Relaxed surfaces of V3Ni9ZnCu3 (P21/m)

Miller indices refer to the conventional cell with roughly a = 4.4 Å, b = 5.0 Å, c = 16.6 Å, beta = 96.1°. A slab's termination, or an adsorbate's site, needn't be the most stable one. Unless it was free, the lattice is the bulk crystal's, which may come from another functional.

A (001) slab with H added as an adsorbate (Cu12HNi36V12Zn4), relaxed in r2SCAN with the first 32 atoms held:
65
Lattice="4.3568 4.9674 0 -4.3568 4.9674 0 0 0 28.8841" pbc="T T F"
Zn -2.313 3.726 5.931
Zn 2.044 3.726 5.931
Cu -0.126 2.482 6.096
Cu -0.126 4.969 6.096
Cu 4.231 4.969 6.096
Cu -2.286 6.209 6.13
Cu 2.071 6.209 6.13
Cu -0.126 7.45 6.096
Ni 1.345 2.485 8.129
Ni -3.012 4.966 8.129
Ni 1.345 4.966 8.129
Ni 1.345 7.453 8.129
Ni -0.817 1.242 8.153
V -0.831 3.726 8.234
Ni -0.817 6.209 8.153
V -0.831 8.693 8.234
V 0.569 1.242 10.123
Ni 0.605 3.726 10.142
V 0.569 6.209 10.123
Ni 0.605 8.693 10.142
Ni -1.596 2.484 10.168
Ni -1.596 4.968 10.168
Ni 2.761 4.968 10.168
Ni -1.596 7.451 10.168
Ni -0.163 2.482 12.172
V -2.343 3.726 12.21
V 2.014 3.726 12.21
Ni -0.163 4.969 12.172
Ni 4.194 4.969 12.172
Ni -2.35 6.209 12.191
Ni 2.007 6.209 12.191
Ni -0.163 7.45 12.172
V -0.94 1.242 14.175
Ni 1.239 2.485 14.213
Ni -0.933 3.726 14.193
Ni -3.12 4.968 14.213
Ni 1.239 4.967 14.213
V -0.94 6.209 14.175
Ni 1.237 7.451 14.213
Ni -0.934 8.693 14.196
Ni 0.467 1.242 16.243
Ni -1.692 2.483 16.212
Ni -1.692 4.968 16.212
Ni 2.664 4.969 16.219
Ni 0.467 6.209 16.243
Ni -1.693 7.449 16.219
V 0.497 3.726 16.263
V 0.508 8.693 16.262
Ni -0.272 2.478 18.244
Ni 1.883 3.726 18.228
Ni -0.272 4.973 18.244
Ni 4.085 4.964 18.247
V -2.46 6.215 18.179
V 1.897 6.204 18.179
Ni -0.272 7.455 18.247
Ni -2.448 3.726 18.252
Cu -0.981 8.693 20.238
Cu 1.184 2.498 20.341
Cu -0.981 3.726 20.312
Cu -3.156 4.969 20.285
Cu 1.184 4.953 20.341
Cu 1.201 7.45 20.285
Zn -0.981 1.223 20.429
Zn -0.981 6.228 20.429
H 0.411 3.726 21.332

A (001) slab with H added as an adsorbate (Cu12HNi36V12Zn4), relaxed in r2SCAN with the first 32 atoms held:
65
Lattice="4.3568 4.9674 0 -4.3568 4.9674 0 0 0 28.8841" pbc="T T F"
Zn -2.313 3.726 5.931
Zn 2.044 3.726 5.931
Cu -0.126 2.482 6.096
Cu -0.126 4.969 6.096
Cu 4.231 4.969 6.096
Cu -2.286 6.209 6.13
Cu 2.071 6.209 6.13
Cu -0.126 7.45 6.096
Ni 1.345 2.485 8.129
Ni -3.012 4.966 8.129
Ni 1.345 4.966 8.129
Ni 1.345 7.453 8.129
Ni -0.817 1.242 8.153
V -0.831 3.726 8.234
Ni -0.817 6.209 8.153
V -0.831 8.693 8.234
V 0.569 1.242 10.123
Ni 0.605 3.726 10.142
V 0.569 6.209 10.123
Ni 0.605 8.693 10.142
Ni -1.596 2.484 10.168
Ni -1.596 4.968 10.168
Ni 2.761 4.968 10.168
Ni -1.596 7.451 10.168
Ni -0.163 2.482 12.172
V -2.343 3.726 12.21
V 2.014 3.726 12.21
Ni -0.163 4.969 12.172
Ni 4.194 4.969 12.172
Ni -2.35 6.209 12.191
Ni 2.007 6.209 12.191
Ni -0.163 7.45 12.172
V -0.94 1.242 14.172
Ni 1.237 2.484 14.215
Ni -0.933 3.726 14.193
Ni -3.121 4.967 14.215
Ni 1.237 4.967 14.215
V -0.94 6.209 14.172
Ni 1.235 7.452 14.215
Ni -0.933 8.693 14.192
Ni -1.692 2.482 16.213
Ni -1.692 4.97 16.213
Ni 2.672 4.964 16.217
Ni -1.684 7.454 16.217
Ni 0.465 1.246 16.25
V 0.502 3.726 16.261
Ni 0.465 6.205 16.25
V 0.503 8.693 16.261
Ni -2.472 3.726 18.209
Ni 1.889 3.726 18.223
V -2.457 6.211 18.16
V 1.899 6.208 18.16
Ni -0.285 2.488 18.266
Ni -0.285 4.963 18.266
Ni 4.102 4.966 18.266
Ni -0.255 7.453 18.266
Cu 1.195 2.483 20.283
Cu -1.009 3.726 20.304
Cu -3.148 4.952 20.341
Cu 1.195 4.968 20.283
Cu 1.208 7.467 20.341
Cu -1.015 8.693 20.252
Zn -0.96 1.222 20.425
Zn -0.96 6.229 20.425
H -2.421 3.726 21.335

A (001) slab with S added as an adsorbate (Cu12Ni36SV12Zn4), relaxed in r2SCAN with the first 32 atoms held:
65
Lattice="4.3568 4.9674 0 -4.3568 4.9674 0 0 0 28.8841" pbc="T T F"
Zn -2.313 3.726 5.931
Zn 2.044 3.726 5.931
Cu -0.126 2.482 6.096
Cu -0.126 4.969 6.096
Cu 4.231 4.969 6.096
Cu -2.286 6.209 6.13
Cu 2.071 6.209 6.13
Cu -0.126 7.45 6.096
Ni 1.345 2.485 8.129
Ni -3.012 4.966 8.129
Ni 1.345 4.966 8.129
Ni 1.345 7.453 8.129
Ni -0.817 1.242 8.153
V -0.831 3.726 8.234
Ni -0.817 6.209 8.153
V -0.831 8.693 8.234
V 0.569 1.242 10.123
Ni 0.605 3.726 10.142
V 0.569 6.209 10.123
Ni 0.605 8.693 10.142
Ni -1.596 2.484 10.168
Ni -1.596 4.968 10.168
Ni 2.761 4.968 10.168
Ni -1.596 7.451 10.168
Ni -0.163 2.482 12.172
V -2.343 3.726 12.21
V 2.014 3.726 12.21
Ni -0.163 4.969 12.172
Ni 4.194 4.969 12.172
Ni -2.35 6.209 12.191
Ni 2.007 6.209 12.191
Ni -0.163 7.45 12.172
V -0.94 1.243 14.175
Ni 1.239 2.484 14.212
Ni -0.934 3.726 14.194
Ni -3.121 4.965 14.216
Ni 1.239 4.967 14.212
V -0.94 6.208 14.175
Ni 1.236 7.453 14.216
Ni -0.935 8.693 14.194
Ni 0.468 1.248 16.243
Ni -1.694 2.485 16.218
Ni -1.694 4.966 16.218
Ni 2.673 4.966 16.219
Ni 0.468 6.203 16.243
Ni -1.684 7.452 16.219
V 0.504 3.726 16.259
V 0.501 8.693 16.284
Ni -2.474 3.726 18.249
Ni 1.881 3.726 18.211
V -2.472 6.2 18.159
V 1.884 6.218 18.159
Ni -0.289 2.486 18.254
Ni -0.289 4.965 18.254
Ni 4.097 4.977 18.273
Ni -0.259 7.442 18.273
Cu 1.197 2.484 20.262
Cu -0.948 3.726 20.299
Cu 1.197 4.967 20.262
Cu -1.034 8.693 20.254
Zn -0.989 1.243 20.427
Cu -3.204 4.971 20.374
Zn -0.989 6.208 20.427
Cu 1.153 7.448 20.374
S -2.326 3.726 22.03

A (001) slab with S added as an adsorbate (Cu12Ni36SV12Zn4), relaxed in r2SCAN with the first 32 atoms held:
65
Lattice="4.3568 4.9674 0 -4.3568 4.9674 0 0 0 28.8841" pbc="T T F"
Zn -2.313 3.726 5.931
Zn 2.044 3.726 5.931
Cu -0.126 2.482 6.096
Cu -0.126 4.969 6.096
Cu 4.231 4.969 6.096
Cu -2.286 6.209 6.13
Cu 2.071 6.209 6.13
Cu -0.126 7.45 6.096
Ni 1.345 2.485 8.129
Ni -3.012 4.966 8.129
Ni 1.345 4.966 8.129
Ni 1.345 7.453 8.129
Ni -0.817 1.242 8.153
V -0.831 3.726 8.234
Ni -0.817 6.209 8.153
V -0.831 8.693 8.234
V 0.569 1.242 10.123
Ni 0.605 3.726 10.142
V 0.569 6.209 10.123
Ni 0.605 8.693 10.142
Ni -1.596 2.484 10.168
Ni -1.596 4.968 10.168
Ni 2.761 4.968 10.168
Ni -1.596 7.451 10.168
Ni -0.163 2.482 12.172
V -2.343 3.726 12.21
V 2.014 3.726 12.21
Ni -0.163 4.969 12.172
Ni 4.194 4.969 12.172
Ni -2.35 6.209 12.191
Ni 2.007 6.209 12.191
Ni -0.163 7.45 12.172
V -0.938 1.241 14.169
Ni 1.238 2.486 14.215
Ni -0.933 3.724 14.197
Ni -3.116 4.966 14.213
Ni 1.236 4.965 14.211
V -0.939 6.207 14.177
Ni 1.241 7.451 14.212
Ni -0.931 8.689 14.191
Ni 0.473 1.239 16.239
Ni -1.689 2.482 16.226
Ni -1.682 4.961 16.222
Ni 2.663 4.964 16.201
Ni 0.467 6.213 16.241
Ni -1.688 7.448 16.217
V 0.501 3.717 16.275
V 0.501 8.695 16.264
V 1.902 6.183 18.134
Ni -2.486 3.727 18.219
Ni 1.894 3.736 18.227
Ni 4.066 4.967 18.239
V -2.472 6.206 18.168
Ni -0.28 2.47 18.277
Ni -0.254 4.97 18.278
Ni -0.29 7.44 18.266
Cu -1.039 3.694 20.241
Cu 1.196 2.482 20.298
Cu 1.112 4.937 20.331
Cu -3.166 4.962 20.276
Cu 1.189 7.441 20.252
Cu -0.953 8.621 20.283
Zn -1.006 6.17 20.437
Zn -0.961 1.259 20.525
S 2.521 4.66 22.033

A (001) slab with S added as an adsorbate (Cu12Ni36SV12Zn4), relaxed in r2SCAN with the first 32 atoms held:
65
Lattice="4.3568 4.9674 0 -4.3568 4.9674 0 0 0 28.8841" pbc="T T F"
Zn -2.313 3.726 5.931
Zn 2.044 3.726 5.931
Cu -0.126 2.482 6.096
Cu -0.126 4.969 6.096
Cu 4.231 4.969 6.096
Cu -2.286 6.209 6.13
Cu 2.071 6.209 6.13
Cu -0.126 7.45 6.096
Ni 1.345 2.485 8.129
Ni -3.012 4.966 8.129
Ni 1.345 4.966 8.129
Ni 1.345 7.453 8.129
Ni -0.817 1.242 8.153
V -0.831 3.726 8.234
Ni -0.817 6.209 8.153
V -0.831 8.693 8.234
V 0.569 1.242 10.123
Ni 0.605 3.726 10.142
V 0.569 6.209 10.123
Ni 0.605 8.693 10.142
Ni -1.596 2.484 10.168
Ni -1.596 4.968 10.168
Ni 2.761 4.968 10.168
Ni -1.596 7.451 10.168
Ni -0.163 2.482 12.172
V -2.343 3.726 12.21
V 2.014 3.726 12.21
Ni -0.163 4.969 12.172
Ni 4.194 4.969 12.172
Ni -2.35 6.209 12.191
Ni 2.007 6.209 12.191
Ni -0.163 7.45 12.172
V -0.939 1.242 14.175
Ni 1.239 2.483 14.215
Ni -0.932 3.726 14.19
Ni -3.12 4.968 14.214
Ni 1.239 4.968 14.215
V -0.939 6.209 14.175
Ni 1.237 7.45 14.214
Ni -0.934 8.693 14.196
Ni -1.686 2.486 16.207
Ni -1.686 4.965 16.207
Ni 2.666 4.969 16.222
Ni -1.691 7.45 16.222
Ni 0.468 1.242 16.253
V 0.499 3.726 16.265
Ni 0.468 6.209 16.253
V 0.504 8.693 16.262
Ni -2.436 3.726 18.238
Ni 1.887 3.726 18.226
V -2.45 6.211 18.181
V 1.907 6.207 18.181
Ni -0.258 2.486 18.25
Ni -0.258 4.965 18.25
Ni 4.085 4.967 18.251
Ni -0.272 7.452 18.251
Cu -0.984 8.693 20.24
Cu -1.065 3.726 20.325
Cu -3.18 4.964 20.275
Cu 1.177 7.455 20.275
Zn -0.966 1.253 20.434
Cu 1.229 2.461 20.373
Cu 1.229 4.99 20.373
Zn -0.966 6.198 20.434
S 0.348 3.726 22.028
